Relaxed structures: I4/mmm WSi2(001) on Fm-3m Al(100)

10 cells of WSi2(001) on 13 of Al(100), with [3-10] along [015]; the film is strained by +0.1% and +0.1% in the plane and +0.1% along its normal. The learned potential PET-MAD placed the film on the substrate, for up to three pairs of terminations. DFT then relaxed up to 6 Å on each side of the interface, with the rest of the substrate held and the rest of the film rigid, and the same atoms of each slab alone.

The interface (78 Al, 60 Si and 30 W atoms), relaxed in r2SCAN+rVV10:
168
Lattice="-8.4381 -5.6254 0 5.6254 -8.4381 0 0 0 35.84" pbc="T T F"
Al -1.409 -12.661 6.702
Al -4.221 -9.848 6.702
Al -1.409 -9.848 6.702
Al 1.404 -9.848 6.702
Al -7.034 -7.035 6.702
Al -4.221 -7.035 6.702
Al -1.409 -7.035 6.702
Al 1.404 -7.035 6.702
Al 4.217 -7.035 6.702
Al -4.221 -4.223 6.702
Al -1.409 -4.223 6.702
Al 1.404 -4.223 6.702
Al -1.409 -1.41 6.702
Al -2.815 -11.252 8.731
Al -0.003 -11.252 8.731
Al -5.628 -8.44 8.731
Al -2.815 -8.44 8.731
Al -0.003 -8.44 8.731
Al 2.81 -8.44 8.731
Al -5.628 -5.627 8.731
Al -2.815 -5.627 8.731
Al -0.002 -5.627 8.731
Al 2.81 -5.627 8.731
Al -2.815 -2.814 8.731
Al -0.002 -2.814 8.731
Al -0.003 -0.002 8.731
Al -1.407 -12.657 10.745
Al -4.219 -9.845 10.745
Al -1.407 -9.845 10.745
Al 1.406 -9.845 10.745
Al -7.032 -7.032 10.745
Al -4.219 -7.032 10.745
Al -1.407 -7.032 10.745
Al 1.406 -7.032 10.745
Al 4.219 -7.032 10.745
Al -4.219 -4.219 10.745
Al -1.407 -4.219 10.745
Al 1.406 -4.219 10.745
Al -1.407 -1.407 10.745
Al 0.005 -11.259 12.727
Al -2.811 -11.248 12.738
Al -5.612 -8.423 12.748
Al -2.815 -8.427 12.728
Al 0.002 -8.443 12.741
Al 2.817 -8.427 12.729
Al -8.428 -5.632 12.737
Al -0.008 -5.622 12.744
Al 2.806 -5.637 12.727
Al -2.823 -2.83 12.75
Al -5.635 -5.62 12.755
Al -2.802 -5.631 12.756
Al -0.001 -2.813 12.751
Al -4.22 -9.885 14.725
Al -1.41 -9.845 14.71
Al 1.418 -9.799 14.738
Al 1.414 -4.178 14.727
Al -1.421 -1.454 14.728
Al -1.444 -12.663 14.762
Al 1.376 -7.064 14.779
Al -4.271 -6.99 14.787
Al -1.356 -7.025 14.773
Al 4.25 -7.003 14.75
Al -4.165 -4.263 14.781
Al -7.002 -7.034 14.858
Al -1.421 -4.22 14.878
Al 0.019 -11.206 16.486
Al -2.839 -8.488 16.495
Al 2.858 -5.611 16.628
Al 2.799 -8.46 16.665
Al 5.552 -8.459 16.666
Al 0.11 -5.578 16.743
Al -5.639 -8.455 16.908
Al -2.751 -5.757 16.892
Al -5.651 -5.496 16.922
Al -2.825 -2.822 16.93
Al -0.007 -2.8 16.865
Al -2.712 -11.266 17.149
Al -0.104 -8.423 17.114
Si 1.237 -3.896 18.834
Si -1.316 -1.816 18.846
Si -2.112 -13.405 18.883
Si -0.186 -10.862 18.871
Si -2.719 -8.918 18.875
Si 1.804 -8.329 18.913
Si -5.216 -6.954 18.914
Si -0.799 -6.385 18.882
Si 3.736 -5.839 18.908
Si -3.319 -4.393 18.903
W -2.438 -11.164 20.102
W -0.465 -8.619 20.108
W -5.53 -4.694 20.146
W 2.073 -10.595 20.153
W -4.976 -9.192 20.155
W 4.04 -8.068 20.174
W -2.999 -6.652 20.154
W 1.495 -6.09 20.175
W -1.025 -4.12 20.189
W 0.934 -1.604 20.185
Si -2.158 -13.421 21.433
Si -0.181 -10.88 21.425
Si -2.72 -8.904 21.426
Si 1.788 -8.347 21.439
Si -5.259 -6.941 21.44
Si -0.745 -6.364 21.433
Si 3.746 -5.811 21.438
Si -3.267 -4.407 21.438
Si 1.216 -3.839 21.429
Si -1.308 -1.885 21.43
Si -2.433 -11.16 22.729
Si 2.066 -10.594 22.73
Si -4.969 -9.192 22.73
Si -0.47 -8.625 22.728
Si 4.035 -8.066 22.733
Si -3 -6.659 22.731
Si 1.5 -6.093 22.733
Si -5.528 -4.687 22.73
Si -1.028 -4.125 22.733
Si 0.938 -1.598 22.733
W -2.154 -13.408 24.043
W -0.186 -10.877 24.043
W -2.717 -8.908 24.043
W 1.783 -8.346 24.043
W -5.248 -6.939 24.043
W -0.748 -6.377 24.043
W 3.752 -5.814 24.043
W -3.28 -4.408 24.043
W 1.221 -3.845 24.043
W -1.311 -1.876 24.043
Si -2.434 -11.16 25.331
Si 2.066 -10.597 25.331
Si -4.966 -9.191 25.331
Si -0.466 -8.628 25.331
Si 4.035 -8.066 25.331
Si -2.997 -6.659 25.331
Si 1.503 -6.097 25.331
Si -5.528 -4.69 25.331
Si -1.028 -4.128 25.331
Si 0.941 -1.596 25.331
Si -2.151 -13.41 26.636
Si -0.182 -10.879 26.636
Si -2.713 -8.91 26.636
Si 1.787 -8.348 26.636
Si -5.245 -6.941 26.636
Si -0.744 -6.379 26.636
Si 3.756 -5.816 26.636
Si -3.276 -4.41 26.636
Si 1.225 -3.847 26.636
Si -1.307 -1.878 26.636
W -2.433 -11.159 27.887
W 2.067 -10.596 27.887
W -4.965 -9.19 27.887
W -0.464 -8.627 27.887
W 4.036 -8.065 27.887
W -2.996 -6.658 27.887
W 1.505 -6.096 27.887
W -5.527 -4.689 27.887
W -1.027 -4.127 27.887
W 0.942 -1.595 27.887
Si -2.148 -13.409 29.161
Si -0.179 -10.877 29.161
Si -2.711 -8.909 29.161
Si 1.79 -8.346 29.161
Si -5.242 -6.94 29.161
Si -0.742 -6.377 29.161
Si 3.758 -5.815 29.161
Si -3.273 -4.408 29.161
Si 1.227 -3.846 29.161
Si -1.304 -1.877 29.161

The strained slab of I4/mmm WSi2(001) alone (60 Si and 30 W atoms), relaxed in r2SCAN+rVV10:
90
Lattice="-8.4381 -5.6254 0 5.6254 -8.4381 0 0 0 24" pbc="T T F"
Si -2.15 -13.409 6.907
Si -0.181 -10.878 6.908
Si -2.713 -8.909 6.908
Si 1.788 -8.347 6.908
Si -5.244 -6.94 6.908
Si -0.744 -6.378 6.907
Si 3.757 -5.815 6.908
Si -3.275 -4.409 6.908
Si 1.225 -3.846 6.908
Si -1.306 -1.878 6.907
W -2.431 -11.159 8.124
W 2.069 -10.597 8.124
W -4.963 -9.191 8.125
W -0.462 -8.628 8.124
W 4.038 -8.065 8.124
W -2.994 -6.659 8.125
W 1.506 -6.096 8.125
W -5.525 -4.69 8.124
W -1.025 -4.128 8.124
W 0.944 -1.596 8.124
Si -2.15 -13.409 9.405
Si -0.181 -10.878 9.405
Si -2.713 -8.909 9.405
Si 1.788 -8.347 9.405
Si -5.244 -6.94 9.405
Si -0.744 -6.378 9.405
Si 3.756 -5.815 9.405
Si -3.275 -4.409 9.405
Si 1.225 -3.846 9.405
Si -1.306 -1.877 9.405
Si -2.432 -11.158 10.698
Si 2.068 -10.596 10.698
Si -4.963 -9.19 10.698
Si -0.463 -8.627 10.698
Si 4.037 -8.065 10.698
Si -2.995 -6.658 10.698
Si 1.506 -6.096 10.698
Si -5.526 -4.689 10.698
Si -1.026 -4.127 10.698
Si 0.943 -1.595 10.698
W -2.151 -13.408 12
W -0.182 -10.877 12
W -2.713 -8.908 12
W 1.787 -8.346 12
W -5.245 -6.939 12
W -0.745 -6.377 12
W 3.756 -5.814 12
W -3.276 -4.408 12
W 1.224 -3.845 12
W -1.307 -1.876 12
Si -2.431 -11.16 13.288
Si 2.069 -10.597 13.288
Si -4.962 -9.191 13.288
Si -0.462 -8.628 13.288
Si 4.038 -8.066 13.288
Si -2.993 -6.659 13.288
Si 1.507 -6.097 13.288
Si -5.525 -4.69 13.288
Si -1.024 -4.128 13.288
Si 0.944 -1.596 13.288
Si -2.147 -13.41 14.593
Si -0.178 -10.879 14.593
Si -2.71 -8.91 14.593
Si 1.791 -8.348 14.593
Si -5.241 -6.941 14.593
Si -0.741 -6.379 14.593
Si 3.759 -5.816 14.593
Si -3.272 -4.41 14.593
Si 1.228 -3.847 14.593
Si -1.303 -1.878 14.593
W -2.43 -11.159 15.844
W 2.071 -10.596 15.844
W -4.961 -9.19 15.844
W -0.461 -8.627 15.844
W 4.039 -8.065 15.844
W -2.992 -6.658 15.844
W 1.508 -6.096 15.844
W -5.524 -4.689 15.844
W -1.023 -4.127 15.844
W 0.946 -1.595 15.844
Si -2.145 -13.409 17.118
Si -0.176 -10.877 17.118
Si -2.707 -8.909 17.118
Si 1.793 -8.346 17.118
Si -5.239 -6.94 17.118
Si -0.738 -6.377 17.118
Si 3.762 -5.815 17.118
Si -3.27 -4.408 17.118
Si 1.23 -3.846 17.118
Si -1.301 -1.877 17.118
